Relaxed structures: Pnma Ni2Si(101) on P63/mmc Li3As(0001)

2 cells of Ni2Si(101) on 4 of Li3As(0001), with [010] along [1-100]; the film is strained by +1.8% and +1.7% in the plane and −2.0% along its normal. The learned potential PET-MAD placed the film on the substrate, for up to three pairs of terminations. DFT then relaxed up to 6 Å on each side of the interface, with the rest of the substrate held and the rest of the film rigid, and the same atoms of each slab alone.

The interface (24 As, 72 Li, 48 Ni and 24 Si atoms), relaxed in r2SCAN+rVV10:
168
Lattice="0 7.5257 0 -8.6899 0 0 0 0 48" pbc="T T F"
Li -6.516 1.254 7.107
Li -2.171 1.254 7.107
Li -8.688 5.017 7.107
Li -4.343 5.017 7.107
As -4.345 2.508 8.253
As 0 2.508 8.253
As -6.517 6.271 8.253
As -2.172 6.271 8.253
Li -6.518 3.762 8.369
Li -2.173 3.762 8.369
Li -4.346 7.524 8.369
Li -0.001 7.524 8.369
Li -6.521 1.252 9.597
Li -2.176 1.252 9.597
Li -4.348 5.015 9.597
Li -0.003 5.015 9.597
Li -4.349 2.509 10.859
Li -0.004 2.509 10.859
Li -6.521 6.272 10.859
Li -2.176 6.272 10.859
Li -4.345 0 12.137
Li 0 0 12.137
As -6.517 1.254 12.137
As -2.172 1.254 12.137
Li -6.517 3.763 12.137
Li -2.172 3.763 12.137
As -4.345 5.017 12.137
As 0 5.017 12.137
Li -4.345 2.509 13.422
Li 0 2.509 13.422
Li -6.517 6.271 13.422
Li -2.172 6.271 13.422
Li -6.517 1.254 14.727
Li -2.172 1.254 14.727
Li -4.345 5.017 14.727
Li 0 5.017 14.727
Li -4.345 0 16.012
Li 0 0 16.012
As -4.345 2.509 16.012
As 0 2.509 16.012
Li -6.517 3.763 16.012
Li -2.172 3.763 16.012
As -6.517 6.271 16.012
As -2.172 6.271 16.012
Li -6.517 1.254 17.296
Li -2.172 1.254 17.296
Li -4.345 5.017 17.296
Li 0 5.017 17.296
Li -4.345 2.509 18.601
Li 0 2.509 18.601
Li -6.517 6.271 18.601
Li -2.172 6.271 18.601
Li -4.345 0 19.886
Li 0 0 19.886
As -6.517 1.254 19.886
As -2.172 1.254 19.886
Li -6.517 3.763 19.886
Li -2.172 3.763 19.886
As -4.345 5.017 19.886
As 0 5.017 19.886
Li -4.345 2.509 21.17
Li 0 2.509 21.17
Li -6.517 6.271 21.17
Li -2.172 6.271 21.17
Li -6.517 1.254 22.475
Li -2.172 1.254 22.475
Li -4.345 5.017 22.475
Li 0 5.017 22.475
Li -4.345 0 23.76
Li 0 0 23.76
As -4.345 2.509 23.76
As 0 2.509 23.76
Li -6.517 3.763 23.76
Li -2.172 3.763 23.76
As -6.517 6.271 23.76
As -2.172 6.271 23.76
Li -4.305 4.864 24.926
Li -6.489 1.311 24.985
Li -2.244 1.367 25.031
Li -8.631 5.064 25.056
Li -5.974 6.517 26.232
Li -0.017 1.944 26.274
Li -2.757 6.636 26.305
Li -4.417 2.482 26.492
As -4.317 4.961 27.37
As -6.713 1.085 27.538
Li -1.905 3.964 27.502
As -2.187 1.29 27.713
Li -0.194 7.245 28.145
Li -6.343 3.547 28.293
Li -4.571 0.843 28.738
Li -6.35 6.25 28.668
Li -8.665 2.123 28.771
Li -2.919 6.369 28.947
As -8.541 4.834 28.994
Li -3.507 3.275 29.167
Ni -1.81 1.131 30.298
Ni -1.646 4.876 30.503
Ni -6.76 1.091 30.6
Ni -0.024 6.715 30.745
Ni -6.754 4.901 30.811
Si -5.509 3 30.872
Ni -0.012 3.105 30.858
Si -5.402 6.775 30.923
Ni -4.21 1.162 31.209
Ni -4.175 4.871 31.2
Si -2.499 6.783 31.419
Si -2.45 2.999 31.475
Si -0.002 1.124 31.97
Si -8.659 4.929 32.23
Ni -6.957 3.006 32.587
Ni -6.967 6.792 32.56
Ni -2.313 1.118 32.792
Ni -2.328 4.915 32.85
Ni -4.308 3.018 32.956
Ni -4.293 6.781 32.972
Si -5.657 1.134 33.109
Si -5.649 4.902 33.091
Ni -0.665 2.987 33.315
Ni -0.663 6.822 33.308
Ni -7.699 1.138 34.171
Ni -7.635 4.906 34.265
Si -2.623 3.023 34.521
Si -2.611 6.775 34.541
Ni -3.973 1.138 34.731
Ni -3.984 4.899 34.738
Ni -6 3.009 34.838
Ni -6.004 6.801 34.831
Ni -1.373 1.139 35.108
Ni -1.355 4.893 35.122
Si -8.318 3.007 35.38
Si -8.322 6.796 35.379
Si -5.801 1.143 36.167
Si -5.801 4.906 36.167
Ni -4.068 3.019 36.449
Ni -4.068 6.782 36.449
Ni -8.148 1.137 36.771
Ni -1.416 3.01 36.834
Ni -8.148 4.9 36.771
Ni -1.416 6.773 36.834
Si -2.786 1.134 37.009
Si -2.786 4.897 37.009
Ni -6.462 3.023 37.332
Ni -6.462 6.786 37.332
Ni -4.732 1.137 38.184
Ni -4.732 4.9 38.184
Si -8.47 3.02 38.505
Si -8.47 6.783 38.505
Ni -1.154 1.137 38.636
Ni -1.154 4.9 38.636
Ni -3.049 3.017 38.702
Ni -3.049 6.78 38.702
Ni -7.106 1.14 38.955
Ni -7.106 4.903 38.955
Si -5.418 3.02 39.415
Si -5.418 6.783 39.415
Si -2.788 1.139 40.311
Si -2.788 4.902 40.311
Ni -1.226 3.019 40.392
Ni -1.226 6.782 40.392
Ni -7.364 3.02 40.63
Ni -7.364 6.783 40.63
Ni -5.39 1.138 40.701
Ni -5.39 4.901 40.701
Si -8.613 1.139 40.763
Si -8.613 4.902 40.763
Ni -3.787 3.021 41.01
Ni -3.787 6.784 41.01

The strained slab of Pnma Ni2Si(101) alone (48 Ni and 24 Si atoms), relaxed in r2SCAN+rVV10:
72
Lattice="0 7.5257 0 -8.6899 0 0 0 0 24" pbc="T T F"
Ni -1.673 1.143 6.726
Ni -1.673 4.905 6.726
Si -5.513 3.024 6.936
Si -5.513 6.787 6.936
Ni -6.759 1.143 7.127
Ni -0.055 3.024 7.082
Ni -6.759 4.906 7.127
Ni -0.055 6.787 7.082
Ni -4.252 1.143 7.37
Si -2.645 3.024 7.416
Ni -4.252 4.906 7.37
Si -2.645 6.787 7.416
Si -0.052 1.142 8.337
Si -0.052 4.905 8.337
Ni -6.975 3.025 8.779
Ni -6.975 6.787 8.779
Ni -2.389 1.142 9.044
Ni -2.389 4.905 9.044
Ni -4.302 3.024 9.094
Ni -4.302 6.787 9.094
Si -5.66 1.143 9.294
Si -5.66 4.906 9.294
Ni -0.676 3.023 9.607
Ni -0.676 6.786 9.607
Ni -7.68 1.144 10.428
Ni -7.68 4.907 10.428
Si -2.672 3.023 10.704
Si -2.672 6.786 10.704
Ni -4.029 1.143 10.934
Ni -4.029 4.906 10.934
Ni -5.999 3.029 11.024
Ni -5.999 6.792 11.024
Ni -1.4 1.139 11.321
Ni -1.4 4.902 11.321
Si -8.314 3.025 11.613
Si -8.314 6.788 11.613
Si -5.831 1.149 12.372
Si -5.831 4.912 12.372
Ni -4.097 3.025 12.654
Ni -4.097 6.788 12.654
Ni -8.177 1.143 12.976
Ni -1.446 3.016 13.04
Ni -8.177 4.906 12.976
Ni -1.446 6.779 13.04
Si -2.816 1.14 13.214
Si -2.816 4.903 13.214
Ni -6.491 3.029 13.537
Ni -6.491 6.792 13.537
Ni -4.761 1.143 14.389
Ni -4.761 4.906 14.389
Si -8.499 3.026 14.71
Si -8.499 6.789 14.71
Ni -1.184 1.143 14.841
Ni -1.184 4.906 14.841
Ni -3.078 3.023 14.908
Ni -3.078 6.786 14.908
Ni -7.135 1.146 15.16
Ni -7.135 4.909 15.16
Si -5.448 3.026 15.62
Si -5.448 6.788 15.62
Si -2.817 1.145 16.516
Si -2.817 4.908 16.516
Ni -1.255 3.025 16.597
Ni -1.255 6.787 16.597
Ni -7.394 3.026 16.835
Ni -7.394 6.789 16.835
Ni -5.419 1.144 16.906
Ni -5.419 4.907 16.906
Si -8.642 1.145 16.968
Si -8.642 4.907 16.968
Ni -3.816 3.027 17.215
Ni -3.816 6.79 17.215

The interface (24 As, 72 Li, 48 Ni and 24 Si atoms), relaxed in r2SCAN+rVV10:
168
Lattice="0 7.5257 0 -8.6899 0 0 0 0 48" pbc="T T F"
Li -6.516 1.254 7.121
Li -2.171 1.254 7.121
Li -8.688 5.017 7.121
Li -4.343 5.017 7.121
As -4.345 2.508 8.267
As 0 2.508 8.267
As -6.517 6.271 8.267
As -2.172 6.271 8.267
Li -6.518 3.762 8.384
Li -2.173 3.762 8.384
Li -4.346 7.524 8.384
Li -0.001 7.524 8.384
Li -6.521 1.252 9.612
Li -2.176 1.252 9.612
Li -4.348 5.015 9.612
Li -0.003 5.015 9.612
Li -4.349 2.509 10.873
Li -0.004 2.509 10.873
Li -6.521 6.272 10.873
Li -2.176 6.272 10.873
Li -4.345 0 12.152
Li 0 0 12.152
As -6.517 1.254 12.152
As -2.172 1.254 12.152
Li -6.517 3.763 12.152
Li -2.172 3.763 12.152
As -4.345 5.017 12.152
As 0 5.017 12.152
Li -4.345 2.509 13.437
Li 0 2.509 13.437
Li -6.517 6.271 13.437
Li -2.172 6.271 13.437
Li -6.517 1.254 14.742
Li -2.172 1.254 14.742
Li -4.345 5.017 14.742
Li 0 5.017 14.742
Li -4.345 0 16.026
Li 0 0 16.026
As -4.345 2.509 16.026
As 0 2.509 16.026
Li -6.517 3.763 16.026
Li -2.172 3.763 16.026
As -6.517 6.271 16.026
As -2.172 6.271 16.026
Li -6.517 1.254 17.311
Li -2.172 1.254 17.311
Li -4.345 5.017 17.311
Li 0 5.017 17.311
Li -4.345 2.509 18.616
Li 0 2.509 18.616
Li -6.517 6.271 18.616
Li -2.172 6.271 18.616
Li -4.345 0 19.9
Li 0 0 19.9
As -6.517 1.254 19.9
As -2.172 1.254 19.9
Li -6.517 3.763 19.9
Li -2.172 3.763 19.9
As -4.345 5.017 19.9
As 0 5.017 19.9
Li -4.345 2.509 21.185
Li 0 2.509 21.185
Li -6.517 6.271 21.185
Li -2.172 6.271 21.185
Li -6.517 1.254 22.49
Li -2.172 1.254 22.49
Li -4.345 5.017 22.49
Li 0 5.017 22.49
Li -4.345 0 23.774
Li 0 0 23.774
As -4.345 2.509 23.774
As 0 2.509 23.774
Li -6.517 3.763 23.774
Li -2.172 3.763 23.774
As -6.517 6.271 23.774
As -2.172 6.271 23.774
Li -6.561 1.282 25.01
Li -4.381 5.013 25
Li -2.146 1.19 25.061
Li -8.658 5.041 25.08
Li -4.214 2.516 26.277
Li -6.406 6.371 26.305
Li -0.187 2.603 26.426
Li -2.249 6.151 26.364
As -4.407 5.069 27.52
As -6.479 1.218 27.572
Li -6.583 3.753 27.581
As -2.172 1.37 27.675
As -0.084 5.001 27.678
Li -8.658 0.051 27.805
Li -4.317 0.015 28.116
Li -2.219 3.921 28.361
Li -4.398 2.669 28.613
Li -6.694 6.038 28.734
Li -1.982 6.564 28.824
Li -0.013 2.428 29.098
Ni -4.553 5.159 29.943
Si -6.639 0.692 30.048
Ni -2.454 1.497 30.089
Ni -8.617 4.837 30.159
Si -6.537 4.068 30.461
Ni -0.109 0.197 30.65
Ni -5.049 2.208 30.745
Si -3.768 7.354 30.776
Si -3.113 3.642 30.882
Ni -2.192 5.698 30.91
Ni -6.801 6.213 31.199
Ni -7.475 2.263 31.377
Si -0.945 2.079 31.814
Ni -5.356 0.363 32.232
Ni -5.146 4.156 32.235
Si -0.334 6.025 32.188
Ni -1.96 0.186 32.357
Ni -3.547 2.208 32.627
Ni -1.56 4.082 32.606
Ni -3.765 6.026 32.717
Ni -7.695 4.243 32.838
Ni -7.844 0.36 33.001
Si -6.025 2.282 33.18
Si -6.045 6.01 33.333
Si -3.519 0.343 34.021
Si -3.445 4.089 33.975
Ni -1.66 2.14 34.177
Ni -1.731 6.01 34.224
Ni -5.853 0.405 34.64
Ni -5.83 4.09 34.626
Ni -7.756 2.266 34.662
Ni -7.822 5.973 34.695
Si -0.477 4.083 34.808
Si -0.457 0.347 34.901
Ni -4.137 2.238 35.172
Ni -4.174 5.97 35.189
Ni -2.476 0.345 36.046
Ni -2.476 4.108 36.046
Si -6.157 2.223 36.352
Si -6.157 5.986 36.352
Ni -7.52 0.342 36.504
Ni -0.804 2.224 36.544
Ni -7.52 4.105 36.504
Ni -0.804 5.986 36.544
Ni -4.906 0.342 36.925
Ni -4.906 4.105 36.925
Si -3.128 2.226 37.205
Si -3.128 5.989 37.205
Si -0.678 0.341 37.879
Si -0.678 4.104 37.879
Ni -7.613 2.222 38.194
Ni -7.613 5.984 38.194
Ni -3.012 0.345 38.528
Ni -3.012 4.108 38.528
Ni -4.917 2.221 38.653
Ni -4.917 5.984 38.653
Si -6.248 0.34 38.978
Ni -1.372 2.224 39.006
Si -6.248 4.103 38.978
Ni -1.372 5.987 39.006
Ni -8.298 0.341 39.912
Ni -8.298 4.104 39.912
Ni -4.539 0.339 40.434
Ni -6.63 2.224 40.434
Si -3.275 2.221 40.377
Ni -4.539 4.102 40.434
Ni -6.63 5.987 40.434
Si -3.275 5.984 40.377
Ni -1.892 0.341 40.712
Ni -1.892 4.104 40.712
Si -0.239 2.222 40.994
Si -0.239 5.985 40.994

The strained slab of Pnma Ni2Si(101) alone (48 Ni and 24 Si atoms), relaxed in r2SCAN+rVV10:
72
Lattice="0 7.5257 0 -8.6899 0 0 0 0 24" pbc="T T F"
Si -6.464 0.318 6.605
Si -6.464 4.082 6.605
Ni -4.844 2.2 6.816
Ni -4.844 5.963 6.816
Si -3.481 0.319 7.079
Ni -0.037 0.318 7.117
Ni -2.234 2.2 7.065
Si -3.482 4.081 7.079
Ni -0.037 4.082 7.117
Ni -2.234 5.963 7.065
Ni -7.088 2.2 7.688
Ni -7.088 5.963 7.689
Si -0.503 2.2 8.487
Si -0.504 5.963 8.488
Ni -5.331 0.319 8.578
Ni -5.331 4.082 8.578
Ni -1.872 0.319 8.811
Ni -1.872 4.081 8.811
Ni -3.735 2.2 9.039
Ni -3.735 5.963 9.039
Ni -7.834 0.319 9.399
Ni -7.834 4.081 9.399
Si -6.051 2.2 9.691
Si -6.051 5.963 9.692
Si -3.528 0.319 10.382
Si -3.528 4.082 10.382
Ni -1.72 2.2 10.566
Ni -1.721 5.963 10.567
Ni -5.872 0.319 11.036
Ni -5.872 4.081 11.036
Ni -7.83 2.2 11.1
Ni -7.83 5.962 11.1
Si -0.523 0.318 11.267
Si -0.523 4.081 11.267
Ni -4.188 2.2 11.561
Ni -4.188 5.963 11.561
Ni -2.52 0.321 12.445
Ni -2.52 4.084 12.445
Si -6.201 2.198 12.752
Si -6.201 5.961 12.752
Ni -7.564 0.318 12.903
Ni -0.848 2.199 12.943
Ni -7.564 4.08 12.903
Ni -0.848 5.962 12.943
Ni -4.95 0.318 13.324
Ni -4.95 4.08 13.324
Si -3.173 2.201 13.604
Si -3.173 5.964 13.604
Si -0.723 0.317 14.279
Si -0.723 4.08 14.279
Ni -7.657 2.197 14.594
Ni -7.657 5.96 14.594
Ni -3.056 0.32 14.928
Ni -3.056 4.083 14.928
Ni -4.961 2.197 15.052
Ni -4.961 5.96 15.052
Si -6.292 0.315 15.377
Ni -1.416 2.2 15.405
Si -6.292 4.078 15.377
Ni -1.416 5.963 15.405
Ni -8.342 0.317 16.311
Ni -8.342 4.08 16.311
Ni -4.583 0.315 16.834
Ni -6.675 2.2 16.833
Si -3.319 2.197 16.776
Ni -4.583 4.077 16.834
Ni -6.675 5.962 16.833
Si -3.319 5.959 16.776
Ni -1.936 0.317 17.112
Ni -1.936 4.08 17.112
Si -0.283 2.198 17.393
Si -0.283 5.961 17.393

The interface (24 As, 72 Li, 48 Ni and 24 Si atoms), relaxed in r2SCAN+rVV10:
168
Lattice="0 7.5257 0 -8.6899 0 0 0 0 48" pbc="T T F"
Li -6.516 1.254 6.949
Li -2.171 1.254 6.949
Li -8.688 5.017 6.949
Li -4.343 5.017 6.949
As -4.345 2.508 8.095
As 0 2.508 8.095
As -6.517 6.271 8.095
As -2.172 6.271 8.095
Li -6.518 3.762 8.212
Li -2.173 3.762 8.212
Li -4.346 7.524 8.212
Li -0.001 7.524 8.212
Li -6.521 1.252 9.439
Li -2.176 1.252 9.439
Li -4.348 5.015 9.439
Li -0.003 5.015 9.439
Li -4.349 2.509 10.701
Li -0.004 2.509 10.701
Li -6.521 6.272 10.701
Li -2.176 6.272 10.701
Li -4.345 0 11.98
Li 0 0 11.98
As -6.517 1.254 11.98
As -2.172 1.254 11.98
Li -6.517 3.763 11.98
Li -2.172 3.763 11.98
As -4.345 5.017 11.98
As 0 5.017 11.98
Li -4.345 2.509 13.264
Li 0 2.509 13.264
Li -6.517 6.271 13.264
Li -2.172 6.271 13.264
Li -6.517 1.254 14.569
Li -2.172 1.254 14.569
Li -4.345 5.017 14.569
Li 0 5.017 14.569
Li -4.345 0 15.854
Li 0 0 15.854
As -4.345 2.509 15.854
As 0 2.509 15.854
Li -6.517 3.763 15.854
Li -2.172 3.763 15.854
As -6.517 6.271 15.854
As -2.172 6.271 15.854
Li -6.517 1.254 17.138
Li -2.172 1.254 17.138
Li -4.345 5.017 17.138
Li 0 5.017 17.138
Li -4.345 2.509 18.443
Li 0 2.509 18.443
Li -6.517 6.271 18.443
Li -2.172 6.271 18.443
Li -4.345 0 19.728
Li 0 0 19.728
As -6.517 1.254 19.728
As -2.172 1.254 19.728
Li -6.517 3.763 19.728
Li -2.172 3.763 19.728
As -4.345 5.017 19.728
As 0 5.017 19.728
Li -4.345 2.509 21.012
Li 0 2.509 21.012
Li -6.517 6.271 21.012
Li -2.172 6.271 21.012
Li -6.517 1.254 22.317
Li -2.172 1.254 22.317
Li -4.345 5.017 22.317
Li 0 5.017 22.317
Li -4.345 0 23.602
Li 0 0 23.602
As -4.345 2.509 23.602
As 0 2.509 23.602
Li -6.517 3.763 23.602
Li -2.172 3.763 23.602
As -6.517 6.271 23.602
As -2.172 6.271 23.602
Li -6.445 1.202 24.785
Li -8.671 5.015 24.757
Li -4.383 5.045 24.899
Li -2.197 1.316 25.018
Li -8.393 2.563 26.003
Li -2.085 6.089 26.179
Li -4.514 2.677 26.274
Li -6.665 6.298 26.306
Li -4.338 0.114 27.056
As -0.116 4.872 27.24
As -6.533 1.288 27.264
As -4.369 5.035 27.611
As -2.262 1.234 27.908
Li -6.593 3.909 27.898
Li -2.279 3.726 27.961
Li -8.575 7.276 28.024
Li -8.585 2.451 28.289
Li -2.59 6.347 28.654
Li -4.793 2.452 28.956
Li -5.614 6.838 28.989
Si -0.041 4.757 29.744
Ni -3.263 0.918 30.173
Ni -1.31 2.79 30.233
Ni -3.934 4.728 30.195
Si -8.639 0.98 30.338
Ni -1.174 6.652 30.438
Ni -7.516 2.919 30.577
Si -6.128 4.723 30.582
Ni -7.472 6.586 30.652
Si -5.642 0.94 30.944
Si -3.199 2.882 31.482
Si -3.203 6.543 31.479
Ni -1.505 4.69 31.805
Ni -1.547 0.989 31.991
Ni -5.486 2.979 32.001
Ni -5.475 6.438 32.043
Ni -7.502 0.99 32.342
Ni -7.55 4.731 32.376
Si -0.209 2.851 32.48
Ni -3.921 0.954 32.608
Si -0.187 6.614 32.565
Ni -3.834 4.709 32.767
Ni -2.191 2.862 33.591
Ni -2.2 6.582 33.577
Si -5.812 0.972 33.876
Si -5.832 4.726 33.875
Ni -7.175 2.845 34.057
Ni -7.151 6.633 34.075
Ni -0.535 0.961 34.19
Ni -0.536 4.727 34.166
Ni -4.579 2.828 34.424
Ni -4.574 6.625 34.43
Si -2.851 0.959 34.705
Si -2.812 4.723 34.788
Si -0.351 2.844 35.492
Si -0.351 6.606 35.492
Ni -7.286 0.986 35.783
Ni -7.286 4.748 35.783
Ni -2.676 2.84 36.114
Ni -2.676 6.603 36.114
Ni -4.628 0.955 36.175
Ni -4.628 4.718 36.175
Si -6.009 2.85 36.328
Si -6.009 6.613 36.328
Ni -0.984 0.962 36.7
Ni -0.984 4.725 36.7
Ni -7.981 2.849 37.519
Ni -7.981 6.612 37.519
Si -3.004 0.963 37.851
Si -3.004 4.725 37.851
Ni -6.293 0.964 38
Ni -4.391 2.843 37.998
Ni -6.293 4.727 38
Ni -4.391 6.606 37.998
Ni -1.66 2.844 38.332
Ni -1.66 6.607 38.332
Si -8.604 0.965 38.812
Si -8.604 4.728 38.812
Si -6.358 2.846 39.337
Si -6.358 6.609 39.337
Ni -4.454 0.963 39.737
Ni -4.454 4.726 39.737
Ni -1.875 0.963 39.981
Ni -1.875 4.726 39.981
Ni -8.608 2.846 40.09
Ni -8.608 6.609 40.09
Si -3.136 2.845 40.162
Si -3.136 6.608 40.162
Ni -6.887 0.964 40.483
Ni -6.887 4.727 40.483
Ni -5.178 2.846 41.133
Ni -5.178 6.609 41.133

The strained slab of Pnma Ni2Si(101) alone (48 Ni and 24 Si atoms), relaxed in r2SCAN+rVV10:
72
Lattice="0 7.5257 0 -8.6899 0 0 0 0 24" pbc="T T F"
Si -8.684 0.968 6.421
Si -8.677 4.731 6.424
Ni -1.222 2.849 6.628
Ni -1.222 6.612 6.628
Ni -3.832 0.967 6.852
Ni -7.458 2.843 6.916
Ni -3.854 4.73 6.86
Ni -7.458 6.618 6.916
Si -6.038 0.968 7.01
Si -6.065 4.73 6.957
Si -3.137 2.851 7.921
Si -3.137 6.608 7.921
Ni -1.597 0.968 8.192
Ni -1.596 4.73 8.191
Ni -5.406 2.871 8.267
Ni -5.406 6.589 8.267
Ni -7.63 0.969 8.636
Ni -7.619 4.732 8.635
Si -0.255 2.852 8.794
Si -0.255 6.61 8.794
Ni -3.87 0.966 9.253
Ni -3.855 4.729 9.269
Ni -2.181 2.846 9.996
Ni -2.181 6.609 9.996
Si -5.908 0.97 10.156
Si -5.902 4.733 10.157
Ni -7.227 2.855 10.36
Ni -7.227 6.619 10.36
Ni -0.531 0.965 10.508
Ni -0.525 4.728 10.506
Ni -4.645 2.844 10.801
Ni -4.645 6.613 10.8
Si -2.794 0.964 11.186
Si -2.783 4.727 11.198
Si -0.372 2.848 11.848
Si -0.372 6.61 11.848
Ni -7.307 0.989 12.139
Ni -7.307 4.752 12.139
Ni -4.649 0.959 12.531
Ni -2.697 2.844 12.47
Ni -4.649 4.722 12.531
Ni -2.697 6.606 12.47
Si -6.03 2.854 12.684
Si -6.03 6.617 12.684
Ni -1.005 0.966 13.056
Ni -1.005 4.729 13.056
Ni -8.002 2.853 13.875
Ni -8.002 6.615 13.875
Si -3.025 0.966 14.207
Si -3.025 4.729 14.207
Ni -6.315 0.968 14.356
Ni -4.412 2.847 14.354
Ni -6.315 4.731 14.356
Ni -4.412 6.61 14.354
Ni -1.681 2.848 14.688
Ni -1.681 6.611 14.688
Si -8.625 0.969 15.168
Si -8.625 4.732 15.168
Si -6.379 2.85 15.693
Si -6.379 6.613 15.693
Ni -4.475 0.967 16.093
Ni -4.475 4.73 16.093
Ni -1.896 0.967 16.337
Ni -1.896 4.73 16.337
Ni -8.629 2.85 16.445
Ni -8.629 6.613 16.445
Si -3.157 2.849 16.518
Si -3.157 6.612 16.518
Ni -6.908 0.968 16.839
Ni -6.908 4.731 16.839
Ni -5.199 2.85 17.489
Ni -5.199 6.613 17.489
